Relaxed point defects in Sn3WO6 (C2/c)

Each is one defect in a periodic cell, named by the atoms that it adds and removes. Nearby atoms may have rearranged, and its site needn't be the most stable one. Unless it was free, the lattice is the bulk crystal's, which may come from another functional.

One interstitial Ni atom (NiO72Sn36W12, charge +4), relaxed in HSE06:
121
Lattice="12.6835 0 0.1274 6.3418 12.0602 0.0637 -5.1439 0 12.6897" pbc="T T T"
O 14.885 5.367 0.274
Ni 14.975 7.218 0.396
O 8.584 8.99 0.501
O 13.13 7.069 0.61
O 6.72 11.045 0.616
O 6.652 3.06 0.667
O 2.346 1.219 0.835
O 8.613 1.194 0.797
O 8.739 5.161 0.835
O 14.888 9.083 0.763
O 13.08 3.348 1.034
W 13.202 5.147 1.249
O 6.537 7.387 1.264
W 6.955 9.302 1.273
W 6.877 1.311 1.402
O 12.948 11.526 1.388
Sn 0.303 1.077 1.454
Sn 3.56 2.956 1.485
Sn 6.774 5.016 1.641
O 11.361 5.318 1.581
Sn 9.903 6.901 1.555
O 4.936 1.387 1.706
Sn 10.032 3.51 1.672
Sn 12.925 9.202 1.655
Sn 16.119 10.669 1.666
O 5.008 9.323 1.758
Sn 10.025 11.737 1.832
Sn 4.473 7.355 2.178
O 13.815 5.333 2.863
O 7.482 9.592 2.919
O 7.274 1.936 3.096
O 9.095 5.159 3.5
O 2.815 1.278 3.576
O 15.442 9.018 3.702
Sn 0.141 3.457 4.672
O 5.26 1.228 4.84
O 11.453 5.119 4.83
Sn 9.875 0.746 4.885
Sn 6.505 7.386 4.926
O 5.168 9.017 4.885
Sn 9.711 8.986 4.936
Sn 6.379 10.747 4.931
Sn 12.568 11.347 4.868
Sn 3.457 4.905 4.966
Sn 6.791 2.474 5.088
W 9.62 4.878 5.146
Sn 12.847 6.85 5.053
W 3.219 1.007 5.262
O 10.008 3.024 5.3
W 3.218 8.913 5.263
O 10.145 11.217 5.354
O 3.624 7.065 5.467
O 7.665 4.214 5.57
O 1.389 5.091 5.575
O 7.854 0.878 5.694
O 7.716 9.112 5.697
O 3.398 10.717 5.823
O 1.561 0.62 5.869
O 3.312 2.757 5.93
O 9.426 6.602 5.871
O 14.193 8.668 6.084
O -0.396 3.222 6.676
O -2.082 1.013 6.783
O 5.958 7.072 6.901
O 12.327 11.114 6.917
O 4.09 5.055 7.035
O 10.414 9.114 6.988
O 6.139 2.648 7.1
O 12.379 6.742 7.242
O 6.093 10.8 7.247
O 3.906 0.692 7.342
O 10.022 4.628 7.283
O 3.868 8.719 7.417
W 10.623 2.789 7.51
W 4.248 6.858 7.615
W 10.605 10.898 7.619
Sn 7.453 4.306 7.834
Sn 1.021 5.046 7.781
Sn 7.416 0.917 7.941
O 8.694 2.598 7.856
Sn 4.125 2.86 7.943
Sn 10.309 6.819 7.897
Sn 7.378 9.139 7.891
Sn 4.064 10.895 7.901
Sn 1.013 0.41 7.978
O 2.304 6.749 7.954
O 8.68 10.819 7.953
Sn 13.689 8.407 8.148
O -1.563 2.684 9.047
O 4.734 6.707 9.295
O 11.099 10.742 9.293
O 6.559 2.867 9.882
O 0.018 6.938 10.131
O 6.543 11.15 10.061
Sn 10.382 4.548 11.042
O 8.996 3.013 11.221
Sn 7.119 7.057 11.22
Sn 3.907 8.61 11.156
Sn 10.247 9.487 11.175
Sn -2.494 1.201 11.299
Sn 0.867 3.117 11.302
Sn 3.823 5.282 11.278
O 2.545 6.996 11.283
Sn 3.893 0.763 11.416
O 8.976 11.112 11.385
Sn 13.497 11.125 11.383
W 7.071 3.078 11.535
O 7.346 4.953 11.737
W 0.641 7.102 11.736
W 7.034 11.238 11.728
O 1 8.951 11.916
O 1.234 1.016 11.994
O -1.179 2.938 11.956
O 5.135 6.973 12.036
O 7.284 1.295 12.184
O 11.491 11.031 12.154
O 0.86 5.326 12.328
O 7.081 9.487 12.33
O 5.422 3.236 12.356
O 5.39 11.613 12.462
O -1.009 7.257 12.698

One interstitial Ni atom (NiO72Sn36W12, charge +3, atomic moments summing to 1 μB), relaxed in HSE06:
121
Lattice="12.6835 0 0.1274 6.3418 12.0602 0.0637 -5.1439 0 12.6897" pbc="T T T"
O 8.568 0.817 0.477
O 14.903 4.877 0.542
O 6.653 2.838 0.625
O 8.653 9.007 0.622
O 6.618 10.917 0.647
O 13.012 6.897 0.674
O 2.337 1.083 0.804
O 8.641 5.104 0.896
O 14.947 9.16 0.983
O 6.576 7.245 1.119
O 12.823 11.254 1.137
W 6.886 1.042 1.206
O 12.77 3.26 1.158
W 6.729 9.11 1.228
W 13.234 5.098 1.255
Sn 0.273 1.01 1.506
Sn 3.633 2.849 1.467
O 4.909 1.15 1.611
Sn 6.605 4.976 1.606
Sn 12.879 9.045 1.584
Sn 16.204 10.901 1.626
Sn 10.084 3.408 1.713
O 11.23 5.209 1.691
Sn 9.829 6.623 1.659
Sn 3.506 7.549 1.749
O 4.924 9.199 1.742
Sn 9.952 11.656 1.731
Ni 9.48 9.105 2.376
O 7.508 9.324 2.844
O 7.386 1.248 2.864
O 13.706 5.319 2.923
O 2.834 0.999 3.486
O 9.153 5.463 3.523
O 15.448 9.217 3.731
Sn 0.179 3.58 4.656
Sn 6.396 7.434 4.84
Sn 9.796 0.997 4.947
O 5.235 1.054 4.859
Sn 6.485 2.745 4.911
Sn 3.456 5.059 4.884
O 11.552 5.219 4.877
O 5.205 9.167 4.923
Sn 12.902 11.469 4.895
Sn 9.711 9.019 5.041
Sn 6.47 10.843 4.963
Sn 12.821 6.91 5.066
W 3.295 0.947 5.191
W 9.61 5.119 5.214
O 9.906 3.277 5.315
W 3.263 9.061 5.275
O 3.687 7.201 5.414
O 10.045 11.117 5.414
O 1.423 5.198 5.591
O 7.778 1.099 5.662
O 3.433 2.742 5.746
O 7.767 9.113 5.67
O 9.854 6.976 5.79
O 1.619 0.702 5.905
O 7.92 5.024 5.922
O 3.425 10.858 5.862
O 14.276 8.797 6.14
O -0.381 3.232 6.665
O 5.996 7.139 6.869
O 10.55 9.15 6.916
O 12.387 11.158 6.916
O 10.454 1.223 6.981
O 4.115 5.141 6.95
O 6.14 2.894 7.127
O 6.149 10.899 7.178
O 3.952 0.718 7.333
O 10.243 4.884 7.311
O 12.493 6.884 7.275
O 3.942 8.801 7.448
W 10.637 3.014 7.549
W 4.3 6.939 7.604
W 10.695 10.954 7.605
Sn 4.111 2.987 7.821
Sn 1.071 5.163 7.798
Sn 7.446 1.242 7.889
O 8.691 2.94 7.875
O 2.369 6.829 7.947
Sn 10.457 7.026 7.916
Sn 7.38 9.192 7.929
O 8.736 10.812 7.935
Sn 4.124 11.009 7.912
Sn 1.136 0.448 7.953
Sn 7.394 4.6 7.95
Sn 13.792 8.512 8.181
O -1.568 2.88 9.094
O 4.792 6.71 9.267
O 11.128 10.699 9.279
O 6.517 2.794 9.973
O 0.155 6.861 10.004
O 6.47 10.85 9.989
Sn 3.876 0.447 11.12
Sn -2.48 1.154 11.243
Sn 0.845 2.968 11.237
Sn 10.237 4.499 11.17
O 8.941 2.857 11.321
Sn 3.862 5.203 11.318
O 2.598 6.895 11.301
Sn 7.121 7.001 11.323
Sn 3.912 8.557 11.29
O 8.912 10.864 11.299
Sn 10.183 9.16 11.403
Sn 13.499 11.053 11.393
W 6.994 2.98 11.635
W 6.98 11.021 11.647
O 1.071 0.811 11.747
W 0.67 6.982 11.661
O 7.389 4.84 11.822
O -1.188 2.845 11.95
O 1.177 8.878 11.893
O 11.47 10.847 12.117
O 0.769 5.207 12.244
O 5.109 6.873 12.185
O 7.152 1.193 12.27
O 7.109 9.224 12.251
O 5.304 3.216 12.364
O -0.965 7.368 12.425
O 5.311 11.29 12.425

One interstitial Ni atom (NiO72Sn36W12, charge +2, atomic moments summing to 1.9 μB), relaxed in HSE06:
121
Lattice="12.6835 0 0.1274 6.3418 12.0602 0.0637 -5.1439 0 12.6897" pbc="T T T"
O 8.657 0.924 0.534
O 2.303 4.65 0.544
O 8.613 8.824 0.475
O 6.776 2.92 0.57
O 6.758 10.847 0.635
O 13.207 6.828 0.683
O 2.458 1.296 0.831
O 8.752 5.145 0.843
O 15.143 9.099 0.931
O 6.555 7.176 1.039
W 6.972 1.106 1.235
O 12.792 3.205 1.179
W 6.949 9.061 1.217
O 12.948 11.319 1.237
W 13.27 5.058 1.324
Sn 3.772 2.931 1.449
Sn 6.788 5.009 1.382
Sn 0.415 1.078 1.546
O 4.999 1.249 1.585
O 11.337 5.213 1.648
Sn 10.02 6.863 1.564
O 4.994 9.132 1.597
Sn 16.398 10.8 1.645
Sn 10.12 3.484 1.706
Sn 3.765 7.455 1.651
Sn 13.12 9.052 1.67
Sn 10.053 11.668 1.795
O 7.401 1.46 2.896
O 7.424 9.221 2.889
O 13.75 5.267 2.989
Ni 5.047 4.698 3.225
O 2.69 1.443 3.568
O 9.038 5.274 3.591
O 15.362 9.235 3.693
Sn -0.023 3.489 4.75
Sn 6.347 7.468 4.799
Sn 12.725 11.661 4.797
Sn 9.684 1.079 4.91
O 5.098 1.246 4.876
O 11.447 5.219 4.935
O 5.107 9.136 4.861
Sn 9.665 9.063 4.917
Sn 6.33 2.924 4.997
Sn 12.767 6.867 5.022
Sn 6.378 10.813 4.953
Sn 3.311 5.012 5.073
W 3.126 1.104 5.228
W 3.152 9.066 5.238
W 9.514 5.061 5.257
O 9.996 3.208 5.401
O 3.536 7.181 5.413
O 9.841 11.315 5.359
O 7.641 1.293 5.627
O 1.347 5.148 5.612
O 7.641 9.109 5.655
O 1.443 0.912 5.932
O 3.317 2.917 5.888
O 7.798 4.647 5.905
O 9.572 6.829 5.902
O 16.032 10.852 5.949
O 14.17 8.838 6.105
O -0.431 3.259 6.793
O 5.904 7.097 6.803
O 12.221 11.248 6.793
O 10.414 1.179 6.984
O 3.995 5.17 7.018
O 10.364 9.222 6.957
O 6.031 2.929 7.151
O 12.384 6.884 7.243
O 6.05 10.914 7.181
O 3.807 0.816 7.352
O 10.1 4.814 7.434
O 3.89 8.833 7.395
W 10.566 2.959 7.618
W 4.226 7 7.583
W 10.561 11.014 7.562
Sn 7.299 1.214 7.864
Sn 4.013 2.988 7.939
Sn 0.985 5.214 7.883
O 2.284 6.897 7.933
Sn 10.341 7.01 7.936
Sn 7.339 9.225 7.886
O 8.609 10.901 7.903
Sn 4.021 11.066 7.866
Sn 0.991 0.504 7.974
O 8.625 2.833 7.955
Sn 7.404 4.548 7.996
Sn 13.638 8.535 8.136
O -1.63 2.782 9.158
O 4.749 6.803 9.242
O 11.066 10.825 9.218
O 0.208 6.799 9.899
O 6.584 2.781 9.987
O 6.576 10.827 10.063
Sn 4.005 8.529 11.134
Sn 3.967 0.505 11.184
Sn 0.947 2.985 11.207
O 2.672 6.893 11.21
Sn -2.343 1.212 11.283
O 9.015 2.831 11.314
Sn 10.235 4.547 11.269
Sn 3.972 5.209 11.264
Sn 7.299 7.007 11.337
Sn 10.3 9.226 11.391
O 9.031 10.903 11.382
Sn 13.615 11.062 11.409
W 0.731 6.997 11.558
W 7.075 2.957 11.653
O 1.064 8.829 11.75
W 7.079 11.014 11.719
O 1.15 0.816 11.803
O 7.54 4.813 11.837
O -1.075 2.929 11.991
O 5.256 6.879 12.028
O 0.96 5.167 12.125
O 11.589 10.912 12.1
O 7.227 1.177 12.288
O -0.951 7.092 12.335
O 7.276 9.222 12.323
O 5.388 3.257 12.353
O 5.42 11.249 12.489

One interstitial Ni atom (NiO72Sn36W12, charge +1, atomic moments summing to 1 μB), relaxed in HSE06:
121
Lattice="12.6835 0 0.1274 6.3418 12.0602 0.0637 -5.1439 0 12.6897" pbc="T T T"
O 8.642 0.878 0.496
O 8.596 8.843 0.466
O 6.783 2.887 0.554
O 14.956 4.706 0.632
O 6.744 10.866 0.61
O 13.164 6.843 0.671
O 2.443 1.258 0.817
O 8.738 5.159 0.843
O 15.116 9.155 0.913
O 6.545 7.198 1.051
W 6.959 1.086 1.21
O 12.791 3.212 1.163
W 6.928 9.08 1.21
O 12.922 11.293 1.183
W 13.256 5.069 1.306
Sn 6.76 5.027 1.429
Sn 0.403 1.07 1.528
Sn 3.771 2.916 1.461
O 4.995 1.215 1.556
O 11.314 5.214 1.634
Sn 10.007 6.868 1.561
O 4.98 9.156 1.581
Sn 16.391 10.832 1.627
Sn 10.087 3.501 1.706
Sn 3.717 7.482 1.666
Sn 13.1 9.071 1.651
Sn 10.04 11.644 1.775
O 7.411 1.376 2.873
O 7.415 9.28 2.875
O 13.724 5.277 2.976
Ni 5.049 4.475 3.228
O 2.685 1.361 3.588
O 9.062 5.284 3.607
O 15.373 9.287 3.706
Sn 0.01 3.504 4.748
Sn 6.395 7.494 4.786
Sn 12.741 11.641 4.815
Sn 9.696 1.073 4.927
O 5.103 1.213 4.904
O 11.47 5.219 4.949
Sn 9.685 9.079 4.936
O 5.121 9.159 4.876
Sn 6.33 2.913 4.99
Sn 3.339 5.03 5.025
Sn 12.779 6.87 5.023
Sn 6.386 10.843 4.969
W 3.173 9.083 5.244
W 3.141 1.085 5.252
W 9.527 5.072 5.277
O 9.995 3.215 5.418
O 3.548 7.201 5.403
O 9.867 11.29 5.41
O 7.656 1.258 5.641
O 1.362 5.161 5.613
O 7.669 9.164 5.673
O 3.311 2.885 5.903
O 7.828 4.705 5.949
O 9.615 6.844 5.916
O 1.46 0.867 5.968
O 16.046 10.869 5.973
O 14.186 8.854 6.114
O -0.411 3.239 6.789
O 5.916 7.11 6.799
O 12.245 11.236 6.822
O 10.416 1.181 6.997
O 3.998 5.175 7.005
O 10.383 9.214 6.98
O 6.047 2.925 7.169
O 12.403 6.897 7.248
O 6.061 10.921 7.2
O 3.83 0.805 7.392
O 10.14 4.82 7.449
O 3.898 8.837 7.401
W 10.585 2.965 7.62
W 4.243 6.998 7.572
W 10.582 11.007 7.586
Sn 7.32 1.214 7.871
Sn 4.023 2.994 7.938
Sn 1.01 5.219 7.868
O 2.294 6.903 7.931
Sn 10.364 7.017 7.948
Sn 7.351 9.229 7.889
O 8.631 10.894 7.95
Sn 4.032 11.064 7.886
Sn 1.01 0.496 8.006
O 8.638 2.845 7.962
Sn 7.401 4.546 8.019
Sn 13.66 8.542 8.137
O -1.613 2.782 9.16
O 4.758 6.797 9.232
O 11.094 10.806 9.241
O 0.198 6.793 9.91
O 6.569 2.781 9.985
O 6.549 10.807 10.038
Sn 3.98 8.536 11.131
Sn 3.95 0.496 11.15
Sn 0.933 2.992 11.208
O 2.661 6.899 11.21
Sn -2.365 1.211 11.278
O 9.002 2.843 11.31
Sn 10.238 4.545 11.251
Sn 3.946 5.216 11.278
Sn 7.275 7.015 11.326
O 9.01 10.895 11.333
Sn 10.288 9.229 11.387
Sn 13.604 11.061 11.388
W 0.713 6.995 11.57
W 7.056 2.963 11.652
O 1.055 8.834 11.742
W 7.058 11.007 11.694
O 1.127 0.805 11.761
O 7.5 4.819 11.823
O -1.092 2.923 11.977
O 5.236 6.893 12.022
O 0.957 5.173 12.138
O 11.578 10.92 12.08
O 7.223 1.179 12.275
O -0.963 7.104 12.34
O 7.256 9.215 12.299
O 5.368 3.238 12.356
O 5.396 11.237 12.458

One interstitial Ni atom (NiO72Sn36W12), loosely relaxed in HSE06:
121
Lattice="12.6835 0 0.1274 6.3418 12.0602 0.0637 -5.1439 0 12.6897" pbc="T T T"
O 8.567 0.808 0.463
O 14.953 4.82 0.53
O 6.711 2.828 0.605
O 13.118 6.85 0.641
O 8.594 8.745 0.597
O 6.775 10.849 0.612
O 2.396 1.13 0.781
O 8.76 5.223 0.901
O 15.02 9.161 0.943
O 12.879 3.197 1.135
O 6.439 7.219 1.107
O 12.866 11.221 1.134
W 6.897 1.039 1.212
W 6.886 9.07 1.247
W 13.275 5.057 1.26
Sn 0.382 1.013 1.512
Sn 3.682 2.802 1.485
O 4.953 1.115 1.576
Sn 6.72 5.052 1.588
O 11.322 5.176 1.621
Sn 10.14 6.922 1.628
Sn 13.005 9.051 1.591
O 4.933 9.212 1.57
Sn 16.309 10.863 1.643
Sn 3.679 7.523 1.661
Sn 10.004 3.557 1.768
Sn 10.009 11.5 1.753
O 7.394 1.259 2.87
O 13.751 5.267 2.927
O 7.332 9.288 2.924
Ni 11.396 8.353 3.3
O 2.715 1.262 3.601
O 9.04 5.268 3.673
O 15.463 9.292 3.676
Sn 0.106 3.558 4.704
Sn 6.433 7.524 4.813
Sn 12.785 11.503 4.845
O 5.156 1.117 4.894
Sn 3.391 5.056 4.886
O 5.178 9.213 4.902
Sn 9.729 1.016 4.961
Sn 6.428 2.803 4.987
O 11.471 5.177 4.977
Sn 12.653 6.922 4.971
Sn 9.789 9.054 5.007
Sn 6.484 10.863 4.956
W 3.224 9.073 5.225
W 3.212 1.042 5.259
W 9.518 5.06 5.339
O 3.67 7.222 5.367
O 9.912 3.2 5.467
O 9.926 11.224 5.465
O 1.35 5.224 5.57
O 7.714 1.131 5.69
O 7.775 9.163 5.657
O 3.4 2.832 5.866
O 1.543 0.815 6.01
O 9.677 6.853 5.958
O 14.199 8.752 6.002
O 16.022 10.852 5.988
O 7.84 4.826 6.072
O -0.396 3.155 6.725
O 4.109 5.186 6.948
O 5.964 7.242 6.853
O 12.294 11.125 6.863
O 10.427 1.138 7.007
O 10.379 9.184 7.042
O 6.097 2.861 7.217
O 12.416 6.931 7.203
O 6.113 10.887 7.189
O 3.932 0.782 7.415
O 3.836 8.826 7.389
O 10.222 4.794 7.487
W 10.623 2.938 7.609
W 4.278 6.974 7.561
W 10.62 10.993 7.63
Sn 1.007 5.23 7.776
Sn 7.385 1.163 7.903
Sn 4.07 3 7.91
O 2.324 6.859 7.888
Sn 7.419 9.205 7.901
Sn 4.074 11.02 7.893
Sn 1.011 0.474 8.024
O 8.67 2.823 7.993
Sn 10.404 7.008 7.985
O 8.673 10.903 7.998
Sn 7.386 4.481 8.106
Sn 13.751 8.545 8.059
O -1.559 2.73 9.144
O 4.753 6.802 9.232
O 11.123 10.785 9.292
O 0.212 6.797 9.931
O 6.524 2.725 10.019
O 6.527 10.78 9.997
Sn 3.954 0.47 11.137
Sn 10.261 4.479 11.184
Sn 3.898 8.543 11.228
Sn -2.417 1.161 11.259
O 8.979 2.82 11.298
Sn 0.895 2.998 11.252
O 2.642 6.855 11.274
Sn 7.246 7.006 11.305
O 8.977 10.898 11.292
Sn 3.962 5.227 11.385
Sn 10.233 9.2 11.391
Sn 13.578 11.017 11.396
W 0.689 6.97 11.601
O 1.035 0.778 11.746
W 7.026 2.934 11.681
W 7.03 10.989 11.658
O 7.427 4.791 11.803
O 1.13 8.823 11.774
O -1.132 2.859 11.945
O 5.233 6.929 12.086
O 11.538 10.884 12.1
O 0.855 5.183 12.215
O 7.269 9.179 12.248
O 7.221 1.135 12.284
O -0.998 7.241 12.31
O 5.36 3.153 12.437
O 5.355 11.122 12.425
